Relaxed structures from a DFT study of an O vacancy holding one H in amorphous Ga-Zn oxide (Ga:Zn = 1:5)

They can include metastable forms and reference structures, such as a clean host or a free molecule. Learned potentials proposed many of the starting structures, and made any amorphous part.

A periodic cell (Ga12HO77Zn60, charge +1), relaxed in r2SCAN:
150
Lattice="12.244 0 0 0 12.244 0 0 0 12.244" pbc="T T T"
Zn 9.082 4.512 0.045
O 3.008 9.924 0.044
Ga 1.011 3.567 0.172
O 10.086 9.987 0.22
O 4.982 0.192 0.271
Ga 3.898 8.312 0.346
Zn 7.499 2.203 0.488
O 0.921 5.337 0.582
O 12.219 0.371 0.711
Ga 8.586 9.006 0.654
O 9.443 2.461 0.877
Zn 5.679 10.686 0.864
Zn 5.858 4.412 1.137
Zn 2.748 5.853 1.052
Zn 11.517 6.171 1.276
Zn 11.162 11.205 1.478
O 9.798 5.347 1.593
O 0.282 9.803 1.603
O 5.21 8.948 1.651
O 3.031 1.428 1.835
O 0.528 2.849 1.782
O 4.077 4.707 1.778
Zn 2.211 9.818 1.84
Ga 1.125 1.11 1.927
O 2.732 7.704 1.885
O 9.374 11.994 1.936
O 6.271 2.488 2.015
Zn 5.019 0.894 2.204
Ga 9.525 1.547 2.477
O 6.488 5.965 2.458
O 8.179 9.082 2.505
Zn 6.554 7.889 2.663
Zn 3.372 3.14 2.773
Zn 8.398 5.57 2.84
O 5.971 11.47 2.806
O 12.151 6.788 3.02
Zn 7.94 11.088 2.956
Zn 12.005 8.754 3.057
Zn 4.875 9.825 3.414
O 0.955 0.238 3.5
Zn 4.919 5.376 3.493
Zn 1.914 7.088 3.521
O 3.075 10.387 3.507
Zn 0.059 3.512 3.584
O 10.822 2.05 3.663
O 8.181 1.556 3.755
Ga 6.755 2.818 3.906
O 1.957 3.776 3.943
O 4.977 3.49 4.148
Zn 10.769 6.34 4.319
Zn 2.651 12.201 4.299
O 7.921 4.233 4.351
O 8.835 6.756 4.384
Zn 8.989 8.686 4.391
O 4.345 0.86 4.482
O 5.949 8.577 4.521
O 10.8 9.249 4.457
O 3.478 6.213 4.577
O 1.144 8.478 4.673
Zn 11.919 0.817 4.771
Zn 9.618 3.276 4.816
O 11.115 4.499 4.785
O 7.813 11.253 4.915
Zn 5.964 12.028 4.887
Ga 2.619 4.731 5.312
Zn 2.485 9.677 5.287
Zn 8.974 0.511 5.357
Zn 7.695 5.713 5.672
Zn 4.747 7.486 5.655
Ga 4.603 2.142 5.827
O 6.474 2.064 5.797
Ga 11.944 8.605 5.798
Zn 6.951 9.677 5.948
O 10.725 12.096 5.997
O 0.319 2.042 6.146
O 2.043 11.446 6.076
O 11.277 6.936 6.27
O 9.276 2.214 6.431
O 3.631 3.592 6.479
O 3.467 8.587 6.511
O 8.726 9.037 6.482
O 5.491 10.872 6.465
Zn 11.641 4.922 6.617
O 5.889 6.149 6.588
O 1.365 4.978 6.657
Zn 9.975 10.554 6.898
Zn 1.651 2.908 7.097
Zn 0.4 11.713 7.072
O 11.906 9.783 7.209
Ga 7.615 2.276 7.268
Zn 9.713 7.453 7.313
Zn 3.596 11.405 7.25
O 4.393 0.992 7.428
Zn 11.044 1.926 7.392
Zn 4.714 4.934 7.481
O 8.499 5.986 7.453
Zn 6.018 11.972 7.963
O 7.664 0.653 8.088
O 10.881 3.871 8.078
Zn 1.713 6.001 8.247
Zn 6.869 6.708 8.301
Ga 3.113 8.699 8.312
O 7.394 3.574 8.51
O 12.013 0.559 8.585
Zn 9.078 4.551 8.67
O 1.558 7.815 8.779
O 2.964 10.438 8.799
O 9.603 10.89 8.833
O 2.112 2.618 8.875
O 3.545 5.347 8.885
H 4.426 7.966 8.896
Zn 12.169 8.827 8.96
O 10.375 7.962 9.134
Zn 3.669 1.488 9.163
Zn 8.848 9.23 9.171
O 7.219 8.357 9.332
Zn 8.726 0.353 9.589
O 5.755 11.369 9.78
Zn 11.273 11.436 9.844
Zn 0.919 1.438 9.917
Zn 11.545 4.226 9.896
O 0.925 5.226 9.869
O 6.129 5.747 9.895
Zn 2.609 4.092 10.053
Zn 4.344 6.688 10.126
Zn 6.337 3.768 10.172
O 5.143 2.159 10.309
Zn 6.144 9.639 10.437
O 0.332 10.138 10.415
O 9.792 4.987 10.512
O 2.522 0.491 10.581
Zn 2.322 10.772 10.643
Zn 10.103 6.935 10.794
O 10.118 0.324 10.911
Ga 5.857 0.555 10.918
O 12.149 2.768 11.101
Zn 6.968 7.046 11.072
Zn 1.121 6.648 11.166
O 5.318 8.125 11.328
O 7.603 0.856 11.363
O 3.037 6.861 11.582
O 2.71 3.281 11.785
O 11.689 7.358 11.863
O 7.141 4.039 12.009
O 8.559 7.419 11.99
Zn 11.905 9.264 12.012
Zn 3.356 1.436 12.07
Zn 10.932 1.614 12.1
O 7.359 10.244 12.134
Zn 8.828 11.667 12.149

A periodic cell (Ga12HO77Zn60, charge +1), relaxed in HSE06:
150
Lattice="12.244 0 0 0 12.244 0 0 0 12.244" pbc="T T T"
Zn 9.078 4.518 0.038
O 2.991 9.917 0.041
Ga 1.011 3.562 0.173
O 10.087 9.987 0.235
O 4.984 0.189 0.27
Ga 3.889 8.319 0.338
Zn 7.508 2.209 0.486
O 0.922 5.327 0.587
O 12.219 0.377 0.729
Ga 8.585 9.012 0.65
O 9.445 2.454 0.886
Zn 5.695 10.683 0.865
Zn 2.755 5.851 1.044
Zn 5.867 4.4 1.157
Zn 11.516 6.168 1.279
Zn 11.163 11.208 1.482
O 9.788 5.356 1.585
O 5.203 8.947 1.641
O 0.277 9.801 1.612
O 3.03 1.426 1.834
O 0.537 2.851 1.782
O 4.075 4.699 1.776
Zn 2.207 9.814 1.836
Ga 1.127 1.116 1.936
O 2.738 7.696 1.886
O 9.37 11.997 1.947
O 6.28 2.485 2.023
Zn 5.027 0.893 2.194
Ga 9.521 1.545 2.482
O 6.484 5.965 2.462
O 8.175 9.075 2.498
Zn 6.544 7.892 2.662
Zn 3.368 3.139 2.776
Zn 8.395 5.572 2.845
O 5.969 11.466 2.806
O 12.152 6.785 3.021
Zn 7.938 11.078 2.961
Zn 12.007 8.745 3.063
Zn 4.869 9.824 3.398
O 0.962 0.255 3.507
Zn 4.91 5.366 3.487
Zn 1.917 7.094 3.524
O 3.071 10.381 3.508
Zn 0.058 3.519 3.577
O 10.818 2.053 3.659
O 8.184 1.567 3.763
Ga 6.756 2.823 3.915
O 1.956 3.776 3.95
O 4.982 3.487 4.146
Zn 10.777 6.337 4.328
Zn 2.653 12.193 4.306
O 7.92 4.234 4.356
O 8.841 6.751 4.384
Zn 8.99 8.677 4.392
O 4.347 0.864 4.49
O 5.946 8.582 4.517
O 10.799 9.236 4.455
O 3.476 6.206 4.582
O 1.138 8.471 4.683
Zn 11.914 0.83 4.767
Zn 9.615 3.273 4.815
O 11.115 4.495 4.787
O 7.816 11.256 4.913
Zn 5.968 12.031 4.884
Ga 2.624 4.725 5.31
Zn 2.47 9.679 5.284
Zn 8.978 0.515 5.356
Zn 7.695 5.718 5.674
Zn 4.746 7.49 5.652
Ga 4.609 2.133 5.833
O 6.476 2.082 5.809
Ga 11.937 8.605 5.797
Zn 6.947 9.688 5.944
O 10.724 12.085 5.984
O 2.043 11.442 6.082
O 0.336 2.009 6.168
O 11.279 6.937 6.27
O 9.281 2.216 6.435
O 3.639 3.588 6.468
O 3.484 8.612 6.503
O 8.721 9.037 6.477
O 5.5 10.889 6.468
Zn 11.654 4.923 6.612
O 5.883 6.152 6.588
O 1.377 4.97 6.657
Zn 9.974 10.552 6.902
Zn 1.664 2.912 7.095
Zn 0.387 11.724 7.064
O 11.898 9.782 7.201
Zn 3.603 11.394 7.245
Ga 7.625 2.282 7.271
Zn 9.711 7.452 7.306
O 4.388 0.992 7.43
Zn 11.051 1.931 7.394
Zn 4.709 4.93 7.477
O 8.497 5.988 7.454
Zn 6.019 12 7.963
O 7.67 0.665 8.088
O 10.891 3.874 8.076
Zn 1.725 5.994 8.255
Zn 6.865 6.706 8.3
Ga 3.112 8.699 8.296
O 7.409 3.572 8.515
O 12.007 0.555 8.594
Zn 9.088 4.557 8.667
O 1.558 7.819 8.732
O 2.99 10.427 8.805
O 9.586 10.89 8.834
O 2.116 2.613 8.873
O 3.549 5.338 8.887
H 4.428 7.957 8.874
Zn 12.171 8.826 8.951
O 10.371 7.96 9.13
Zn 3.672 1.486 9.17
Zn 8.855 9.22 9.177
O 7.209 8.369 9.317
Zn 8.71 0.342 9.603
O 5.758 11.388 9.777
Zn 11.255 11.434 9.839
Zn 0.923 1.439 9.912
Zn 11.547 4.221 9.897
O 0.925 5.226 9.87
O 6.13 5.753 9.896
Zn 2.599 4.085 10.051
Zn 4.341 6.686 10.126
Zn 6.35 3.771 10.175
O 5.147 2.159 10.311
Zn 6.125 9.646 10.404
O 0.317 10.131 10.411
O 9.8 4.992 10.511
O 2.519 0.488 10.582
Zn 2.313 10.769 10.634
Zn 10.107 6.938 10.798
O 10.111 0.318 10.922
Ga 5.856 0.56 10.924
O 12.149 2.768 11.106
Zn 6.954 7.081 11.058
Zn 1.118 6.626 11.185
O 5.301 8.145 11.318
O 7.597 0.854 11.369
O 3.038 6.863 11.584
O 2.703 3.276 11.784
O 11.693 7.358 11.866
O 7.142 4.037 12.013
O 8.552 7.439 11.973
Zn 11.901 9.265 12.019
Zn 3.351 1.431 12.071
Zn 10.934 1.609 12.101
O 7.364 10.247 12.131
Zn 8.828 11.669 12.163

A periodic cell (Ga12O78Zn60), relaxed in r2SCAN:
150
Lattice="12.244 0 0 0 12.244 0 0 0 12.244" pbc="T T T"
O 2.781 9.811 0.002
O 7.537 10.283 0.055
Ga 0.961 3.556 0.226
O 10.225 9.966 0.246
O 4.967 12.215 0.235
Ga 3.833 8.306 0.27
Zn 7.634 2.374 0.379
O 0.875 5.335 0.641
O 0.052 0.359 0.701
Ga 8.728 9.014 0.704
Zn 5.78 10.535 0.741
O 9.477 2.387 0.969
Zn 5.825 4.395 1.141
Zn 2.735 5.827 1.12
Zn 11.466 6.239 1.286
O 9.685 5.545 1.474
Zn 11.204 11.23 1.498
O 5.203 8.861 1.557
O 0.284 9.803 1.723
O 3.103 1.405 1.792
O 0.524 2.805 1.82
O 4.056 4.68 1.807
Ga 1.211 1.085 1.921
O 2.708 7.698 1.881
Zn 2.205 9.824 1.857
Zn 5.128 0.845 2.029
O 6.292 2.494 1.957
O 9.429 11.945 2.03
Ga 9.475 1.504 2.549
O 6.476 5.968 2.459
O 8.262 9.021 2.55
Zn 6.597 7.885 2.646
Zn 3.425 3.074 2.81
O 5.984 11.439 2.789
Zn 8.407 5.6 2.854
O 12.13 6.845 3.025
Zn 7.95 11.035 2.961
Zn 11.995 8.837 3.234
Zn 4.874 9.814 3.313
O 3.104 10.478 3.447
O 1.006 0.299 3.547
Zn 4.909 5.395 3.494
Zn 1.881 7.097 3.515
Zn 0.069 3.526 3.573
O 10.779 2.102 3.696
O 8.094 1.531 3.791
Ga 6.731 2.84 3.891
O 1.974 3.723 3.964
O 4.978 3.515 4.137
O 7.928 4.249 4.294
Zn 2.691 0.049 4.378
Zn 10.796 6.419 4.383
O 8.84 6.76 4.423
Zn 9.044 8.694 4.447
O 5.96 8.607 4.452
O 4.38 0.922 4.568
O 3.445 6.227 4.567
Zn 11.857 0.831 4.728
O 10.864 9.174 4.699
Zn 9.63 3.362 4.804
O 11.166 4.542 4.78
O 1.191 8.455 4.757
Zn 5.945 12.009 4.802
O 7.802 11.258 4.91
Zn 2.481 9.77 5.169
Ga 2.627 4.725 5.308
Zn 8.848 0.602 5.44
Zn 4.777 7.483 5.592
Zn 7.644 5.698 5.651
Ga 4.634 2.197 5.921
O 6.49 2.264 5.891
Zn 6.925 9.697 5.926
O 10.616 12.226 5.951
Ga 12.145 8.55 6.084
O 2.143 11.45 6.171
O 0.401 1.814 6.259
O 11.254 6.918 6.331
O 3.691 8.854 6.345
O 9.291 2.382 6.442
O 3.623 3.654 6.514
O 5.854 6.139 6.534
O 8.687 9.094 6.52
O 5.567 10.964 6.482
Zn 11.613 4.95 6.648
O 1.351 4.944 6.657
Zn 10 10.621 6.809
Zn 0.447 11.946 7.042
Zn 1.658 2.921 7.102
O 11.873 10.033 7.186
Ga 7.659 2.455 7.331
Zn 9.648 7.486 7.266
Zn 3.742 11.26 7.258
Zn 11.012 1.959 7.413
O 8.472 5.991 7.419
O 4.388 1.011 7.469
Zn 4.574 5.105 7.623
O 1.123 8.009 7.853
Zn 6.108 12.202 7.878
O 7.796 0.765 8.014
Ga 2.924 8.509 7.957
O 10.914 3.909 8.124
Zn 1.606 6.128 8.174
Zn 6.835 6.768 8.224
O 3.522 6.81 8.39
O 11.955 0.606 8.644
O 7.458 3.601 8.704
Zn 9.079 4.658 8.737
O 9.569 10.984 8.795
O 2.061 2.623 8.898
Zn 11.997 8.998 8.898
Zn 8.57 9.43 8.912
O 3.383 10.035 8.912
O 6.897 8.624 8.988
O 10.206 8.166 9.056
Zn 3.692 1.574 9.178
O 4.36 4.493 9.412
Zn 8.713 0.404 9.622
O 5.845 11.482 9.647
Zn 5.274 9.683 9.671
O 1.042 5.319 9.82
Zn 11.226 11.447 9.839
Zn 11.585 4.308 9.923
Zn 0.893 1.451 9.953
O 6.375 6.063 9.966
Zn 6.125 3.942 10.147
Zn 2.63 4.067 10.084
Zn 4.426 6.449 10.168
O 0.353 10.133 10.368
O 2.496 0.429 10.521
O 9.868 5.211 10.465
O 5.007 2.052 10.564
Zn 2.311 10.748 10.607
Zn 10.156 7.159 10.691
Zn 6.904 7.692 10.896
O 10.133 0.328 10.968
Ga 5.888 0.491 10.958
O 12.108 2.828 11.116
O 5.094 8.385 11.088
Zn 1.149 6.584 11.285
O 7.619 0.89 11.367
O 3.091 6.749 11.605
O 2.628 3.259 11.832
O 11.74 7.408 11.828
O 8.525 7.502 11.885
Zn 3.424 1.463 11.97
O 7.082 4.152 11.966
Zn 8.739 5.202 12.091
Zn 12.052 9.305 12.069
Zn 10.941 1.634 12.159
Zn 8.863 11.711 12.202

A periodic cell (Ga12HO77Zn60, net moment 1 μB), relaxed in r2SCAN:
150
Lattice="12.244 0 0 0 12.244 0 0 0 12.244" pbc="T T T"
O 2.816 9.876 0.105
O 7.589 10.323 0.137
Ga 0.997 3.563 0.187
O 5.009 12.187 0.201
Ga 3.825 8.339 0.349
O 10.268 9.939 0.302
Zn 7.678 2.426 0.401
Zn 5.704 10.359 0.448
O 0.917 5.359 0.496
O 0.058 0.368 0.728
Ga 8.754 9.022 0.751
O 9.513 2.404 1.001
Zn 2.74 5.819 1.031
Zn 5.832 4.399 1.143
Zn 11.523 6.214 1.197
O 9.713 5.585 1.476
Zn 11.216 11.233 1.524
O 5.181 8.867 1.665
O 0.341 9.839 1.702
O 3.135 1.391 1.79
O 0.557 2.826 1.79
O 4.057 4.693 1.78
O 2.683 7.66 1.848
Ga 1.235 1.099 1.929
Zn 5.189 0.798 1.986
O 6.318 2.489 1.954
Zn 2.242 9.871 1.963
O 9.429 11.939 2.054
O 6.487 5.966 2.464
Ga 9.495 1.491 2.564
O 8.229 9.012 2.58
Zn 6.564 7.882 2.704
Zn 3.45 3.067 2.8
Zn 8.416 5.603 2.855
Zn 7.911 11.036 2.949
O 5.978 11.484 2.881
O 12.154 6.776 2.988
Zn 12.013 8.73 3.075
Zn 4.915 9.865 3.346
O 1.04 0.288 3.546
Zn 4.902 5.394 3.48
Zn 1.915 7.075 3.51
Zn 0.074 3.506 3.562
O 3.105 10.377 3.615
O 10.825 2.061 3.697
O 8.14 1.567 3.832
Ga 6.733 2.841 3.896
O 1.977 3.729 3.927
O 4.983 3.512 4.114
O 7.924 4.259 4.305
Zn 10.792 6.363 4.324
O 8.863 6.755 4.436
Zn 9.009 8.696 4.439
Zn 2.689 12.208 4.431
O 5.934 8.589 4.541
O 10.835 9.23 4.48
O 4.352 0.887 4.624
O 3.451 6.212 4.572
Zn 11.873 0.777 4.727
O 1.191 8.43 4.742
Zn 9.605 3.307 4.778
O 11.128 4.509 4.754
Zn 5.936 11.992 4.848
O 7.809 11.251 4.935
Ga 2.603 4.71 5.298
Zn 2.512 9.642 5.373
Zn 8.875 0.557 5.474
Zn 7.662 5.703 5.673
Zn 4.742 7.47 5.673
Ga 11.969 8.629 5.835
O 6.483 2.275 5.906
Ga 4.63 2.143 5.95
Zn 6.959 9.681 5.955
O 10.658 12.151 5.975
O 2.145 11.397 6.231
O 0.395 1.755 6.267
O 11.3 6.952 6.305
O 9.307 2.353 6.441
O 3.582 3.579 6.481
O 8.758 9.088 6.506
O 5.559 10.909 6.525
O 1.254 4.849 6.588
Zn 11.545 4.921 6.619
O 5.881 6.127 6.581
O 3.592 8.664 6.637
Zn 10.031 10.614 6.916
Zn 1.649 2.873 7.087
Zn 0.46 11.933 7.065
O 11.953 9.873 7.185
Ga 7.67 2.458 7.332
Zn 9.696 7.479 7.293
Zn 3.742 11.259 7.324
Zn 11.018 1.95 7.426
O 8.492 6.01 7.449
O 4.434 0.977 7.511
Zn 4.524 5.031 7.524
H 3.27 6.216 7.498
Zn 6.161 12.178 7.874
O 7.844 0.767 8.006
O 10.888 3.903 8.127
Zn 1.671 6.013 8.082
Zn 6.842 6.771 8.254
Ga 3.147 8.44 8.409
O 11.958 0.589 8.655
O 7.432 3.631 8.688
Zn 9.076 4.659 8.762
O 1.448 7.815 8.803
O 9.601 10.975 8.84
O 2.101 2.575 8.874
Zn 12.103 8.938 8.936
O 6.935 8.64 9.009
Zn 8.629 9.405 8.983
O 3.446 10.192 9.029
O 10.259 8.168 9.068
Zn 3.694 1.495 9.207
O 4.359 4.635 9.396
Zn 8.712 0.397 9.647
Zn 5.339 9.741 9.641
O 6.038 11.508 9.676
O 1.094 5.216 9.761
Zn 11.6 4.308 9.918
Zn 11.249 11.452 9.897
Zn 0.901 1.449 9.954
O 6.362 6.157 10.039
Zn 2.669 4.013 10.057
Zn 4.458 6.494 10.139
Zn 6.11 3.944 10.152
O 0.381 10.183 10.393
O 5.038 2.093 10.535
O 9.884 5.221 10.476
O 2.507 0.457 10.566
Zn 10.188 7.17 10.709
Zn 2.321 10.779 10.697
Zn 6.906 7.787 10.948
O 10.141 0.332 10.998
Ga 5.939 0.542 10.962
O 12.126 2.813 11.103
Zn 1.21 6.668 11.054
O 5.253 8.76 11.331
O 7.658 0.956 11.383
O 3.18 6.847 11.543
O 2.677 3.259 11.822
O 11.808 7.424 11.775
O 8.55 7.526 11.897
Zn 3.449 1.46 12.004
O 7.09 4.185 11.958
Zn 8.736 5.261 12.101
Zn 12.095 9.317 12.07
Zn 10.965 1.644 12.18
Zn 8.87 11.751 12.242

A periodic cell (Ga12HO77Zn60, net moment 1 μB), relaxed in HSE06:
150
Lattice="12.244 0 0 0 12.244 0 0 0 12.244" pbc="T T T"
Zn 8.867 11.758 0.016
O 2.819 9.872 0.098
O 7.59 10.326 0.142
Ga 0.995 3.561 0.187
O 5.014 12.186 0.209
Ga 3.823 8.34 0.345
O 10.265 9.939 0.317
Zn 7.677 2.424 0.399
Zn 5.705 10.351 0.443
O 0.919 5.352 0.505
O 0.056 0.381 0.743
Ga 8.749 9.028 0.75
O 9.508 2.392 1.002
Zn 2.751 5.819 1.027
Zn 5.846 4.389 1.162
Zn 11.52 6.21 1.204
O 9.708 5.574 1.474
Zn 11.22 11.237 1.523
O 5.173 8.868 1.662
O 0.338 9.837 1.705
O 3.13 1.394 1.788
O 0.563 2.834 1.792
O 4.059 4.686 1.777
O 2.69 7.654 1.849
Ga 1.234 1.111 1.936
Zn 5.189 0.794 1.99
O 6.324 2.486 1.963
Zn 2.239 9.866 1.951
O 9.427 11.944 2.061
O 6.485 5.968 2.47
Ga 9.494 1.491 2.565
O 8.227 9.008 2.574
Zn 6.554 7.887 2.705
Zn 3.444 3.069 2.805
Zn 8.411 5.604 2.859
O 5.977 11.487 2.895
O 12.153 6.778 2.988
Zn 7.908 11.031 2.952
Zn 12.019 8.729 3.08
Zn 4.911 9.868 3.341
O 1.044 0.305 3.548
Zn 4.895 5.383 3.475
Zn 1.919 7.081 3.512
Zn 0.073 3.515 3.561
O 3.1 10.376 3.607
O 10.82 2.065 3.692
O 8.146 1.577 3.834
Ga 6.736 2.845 3.902
O 1.976 3.738 3.934
O 4.99 3.509 4.115
O 7.922 4.259 4.312
Zn 10.798 6.365 4.332
O 8.867 6.752 4.432
Zn 9.012 8.69 4.435
Zn 2.689 12.2 4.432
O 5.931 8.592 4.539
O 10.836 9.217 4.479
O 4.348 0.892 4.63
O 3.45 6.207 4.575
Zn 11.876 0.797 4.728
O 1.185 8.428 4.743
Zn 9.602 3.301 4.78
O 11.121 4.509 4.755
O 7.818 11.254 4.933
Zn 5.946 12.007 4.853
Ga 2.609 4.71 5.303
Zn 2.502 9.647 5.363
Zn 8.89 0.558 5.464
Zn 7.666 5.711 5.676
Zn 4.742 7.468 5.673
Ga 11.967 8.626 5.832
O 6.482 2.268 5.909
Zn 6.956 9.694 5.948
Ga 4.633 2.138 5.953
O 10.668 12.142 5.968
O 2.142 11.394 6.232
O 0.4 1.752 6.277
O 11.303 6.953 6.304
O 9.307 2.347 6.445
O 3.588 3.576 6.473
O 8.754 9.086 6.499
O 5.569 10.925 6.525
O 1.262 4.845 6.59
Zn 11.555 4.92 6.611
O 5.883 6.133 6.583
O 3.599 8.68 6.62
Zn 10.03 10.61 6.914
Zn 1.657 2.876 7.088
Zn 0.448 11.931 7.061
O 11.944 9.866 7.177
Ga 7.673 2.452 7.33
Zn 9.698 7.483 7.288
Zn 3.746 11.26 7.312
Zn 11.024 1.949 7.428
O 4.429 0.978 7.512
Zn 4.529 5.026 7.521
O 8.495 6.018 7.451
H 3.279 6.229 7.473
Zn 6.154 12.188 7.886
O 7.835 0.777 8.019
O 10.893 3.904 8.123
Zn 1.673 6.014 8.084
Zn 6.844 6.778 8.254
Ga 3.139 8.453 8.379
O 11.961 0.589 8.661
O 7.438 3.63 8.677
O 1.448 7.827 8.748
Zn 9.082 4.659 8.753
O 9.591 10.978 8.835
O 2.106 2.574 8.874
Zn 12.104 8.935 8.929
O 6.942 8.642 9.015
Zn 8.644 9.394 8.998
O 3.451 10.184 9.02
O 10.259 8.164 9.07
Zn 3.695 1.491 9.212
O 4.357 4.639 9.393
Zn 5.344 9.74 9.645
Zn 8.7 0.388 9.657
O 6.021 11.514 9.683
O 1.097 5.221 9.762
Zn 11.602 4.305 9.914
Zn 11.236 11.455 9.889
Zn 0.908 1.454 9.951
O 6.36 6.155 10.036
Zn 2.671 4.01 10.058
Zn 6.117 3.952 10.143
Zn 4.456 6.491 10.138
O 0.367 10.178 10.392
O 5.033 2.085 10.543
O 9.887 5.221 10.471
O 2.504 0.451 10.567
Zn 10.186 7.168 10.714
Zn 2.311 10.773 10.688
Zn 6.904 7.78 10.944
O 10.134 0.326 11.005
Ga 5.932 0.541 10.971
O 12.126 2.817 11.106
Zn 1.209 6.641 11.083
O 5.252 8.755 11.334
O 7.649 0.95 11.387
O 3.183 6.849 11.548
O 2.667 3.255 11.82
O 11.809 7.419 11.778
O 8.552 7.54 11.895
Zn 3.444 1.459 12.002
O 7.09 4.181 11.96
Zn 8.746 5.244 12.095
Zn 12.081 9.313 12.072
Zn 10.963 1.642 12.175

A periodic cell (Ga12HO77Zn60, charge -1), relaxed in r2SCAN:
150
Lattice="12.244 0 0 0 12.244 0 0 0 12.244" pbc="T T T"
Zn 8.886 11.79 0.018
O 2.83 9.862 0.094
Ga 1.003 3.574 0.182
O 5.002 12.21 0.205
Ga 3.854 8.326 0.327
O 10.276 9.945 0.293
O 7.6 10.408 0.324
Zn 7.673 2.432 0.408
O 0.927 5.367 0.481
Zn 5.691 10.377 0.483
O 0.056 0.378 0.736
Ga 8.762 9.036 0.765
O 9.51 2.396 1.01
Zn 2.761 5.829 0.997
Zn 5.828 4.407 1.14
Zn 11.539 6.221 1.176
O 9.719 5.601 1.47
Zn 11.227 11.231 1.53
O 5.169 8.853 1.695
O 0.347 9.837 1.704
O 3.129 1.41 1.798
O 0.556 2.839 1.789
O 4.056 4.697 1.778
O 2.667 7.67 1.846
Ga 1.234 1.111 1.936
Zn 5.17 0.809 1.999
O 6.316 2.487 1.956
Zn 2.257 9.816 1.954
O 9.455 11.941 2.083
O 6.494 5.965 2.461
Ga 9.501 1.49 2.578
O 8.247 8.982 2.597
Zn 6.564 7.88 2.716
Zn 3.436 3.088 2.815
Zn 8.422 5.609 2.856
Zn 7.883 11.013 2.888
O 5.949 11.475 2.873
O 12.147 6.772 2.98
Zn 12.028 8.727 3.081
Zn 4.895 9.847 3.369
Zn 4.901 5.403 3.478
Zn 1.914 7.053 3.5
O 1.04 0.303 3.554
Zn 0.072 3.519 3.567
O 3.085 10.357 3.625
O 10.832 2.066 3.705
O 8.138 1.58 3.839
Ga 6.721 2.849 3.901
O 1.966 3.773 3.929
O 4.981 3.524 4.107
O 7.918 4.264 4.304
Zn 10.791 6.371 4.323
O 8.863 6.757 4.443
Zn 9.016 8.704 4.449
Zn 2.686 12.183 4.437
O 10.845 9.23 4.482
O 4.352 0.876 4.617
O 3.45 6.216 4.556
O 5.932 8.58 4.553
Zn 11.864 0.766 4.736
O 11.102 4.513 4.748
O 1.186 8.407 4.745
Zn 9.59 3.3 4.781
Zn 5.932 11.972 4.838
O 7.803 11.233 4.894
Ga 2.595 4.731 5.329
Zn 2.511 9.607 5.397
Zn 8.85 0.542 5.466
Zn 7.657 5.71 5.675
Zn 4.722 7.477 5.705
Ga 11.971 8.628 5.843
O 6.468 2.278 5.912
Zn 6.966 9.674 5.949
Ga 4.617 2.1 5.974
O 10.629 12.156 5.972
O 2.15 11.387 6.23
O 0.389 1.727 6.282
O 11.293 6.951 6.306
O 9.295 2.349 6.444
O 3.551 3.527 6.463
O 8.766 9.093 6.508
O 5.574 10.904 6.522
O 1.2 4.808 6.582
Zn 11.505 4.908 6.621
O 5.887 6.123 6.572
O 3.598 8.684 6.675
Zn 10.036 10.618 6.931
Zn 1.637 2.865 7.094
Zn 0.488 11.937 7.084
H 3.178 6.069 7.199
O 11.951 9.886 7.181
Ga 7.66 2.452 7.339
Zn 9.693 7.48 7.304
Zn 3.741 11.17 7.334
Zn 11.003 1.932 7.428
O 4.426 0.941 7.522
Zn 4.489 5.036 7.485
O 8.492 6.009 7.456
Zn 6.145 12.16 7.894
O 7.834 0.755 7.996
Zn 1.651 6.041 8.036
O 10.871 3.89 8.138
Zn 6.827 6.765 8.264
Ga 3.299 8.338 8.507
O 11.956 0.584 8.664
O 7.436 3.617 8.703
Zn 9.067 4.657 8.776
O 1.474 7.816 8.777
O 2.094 2.576 8.883
Zn 12.152 8.93 8.924
O 9.6 10.978 8.853
O 6.963 8.629 9.028
Zn 8.648 9.394 9.003
O 3.459 10.192 9.045
O 10.285 8.176 9.065
Zn 3.679 1.485 9.208
O 4.35 4.669 9.355
Zn 8.693 0.387 9.65
Zn 5.346 9.725 9.649
O 1.102 5.227 9.739
O 6.092 11.49 9.702
Zn 11.614 4.326 9.912
Zn 4.424 6.648 9.898
Zn 11.249 11.446 9.908
Zn 0.898 1.452 9.964
Zn 2.685 4.037 10.045
Zn 6.094 4.021 10.146
O 6.364 6.132 10.054
O 0.387 10.187 10.392
O 5.03 2.095 10.525
O 9.89 5.235 10.479
O 2.497 0.455 10.578
Zn 10.205 7.185 10.71
Zn 2.347 10.764 10.673
O 10.141 0.343 10.998
Ga 5.936 0.551 10.962
Zn 1.268 6.701 11.011
Zn 6.885 7.749 10.959
O 12.122 2.824 11.105
O 7.657 0.971 11.382
O 5.322 8.83 11.391
O 3.235 6.832 11.548
O 2.677 3.262 11.808
O 11.841 7.428 11.757
O 8.559 7.563 11.889
Zn 3.45 1.468 12.002
O 7.098 4.191 11.97
Zn 8.737 5.272 12.099
Zn 12.109 9.319 12.068
Zn 10.969 1.654 12.185
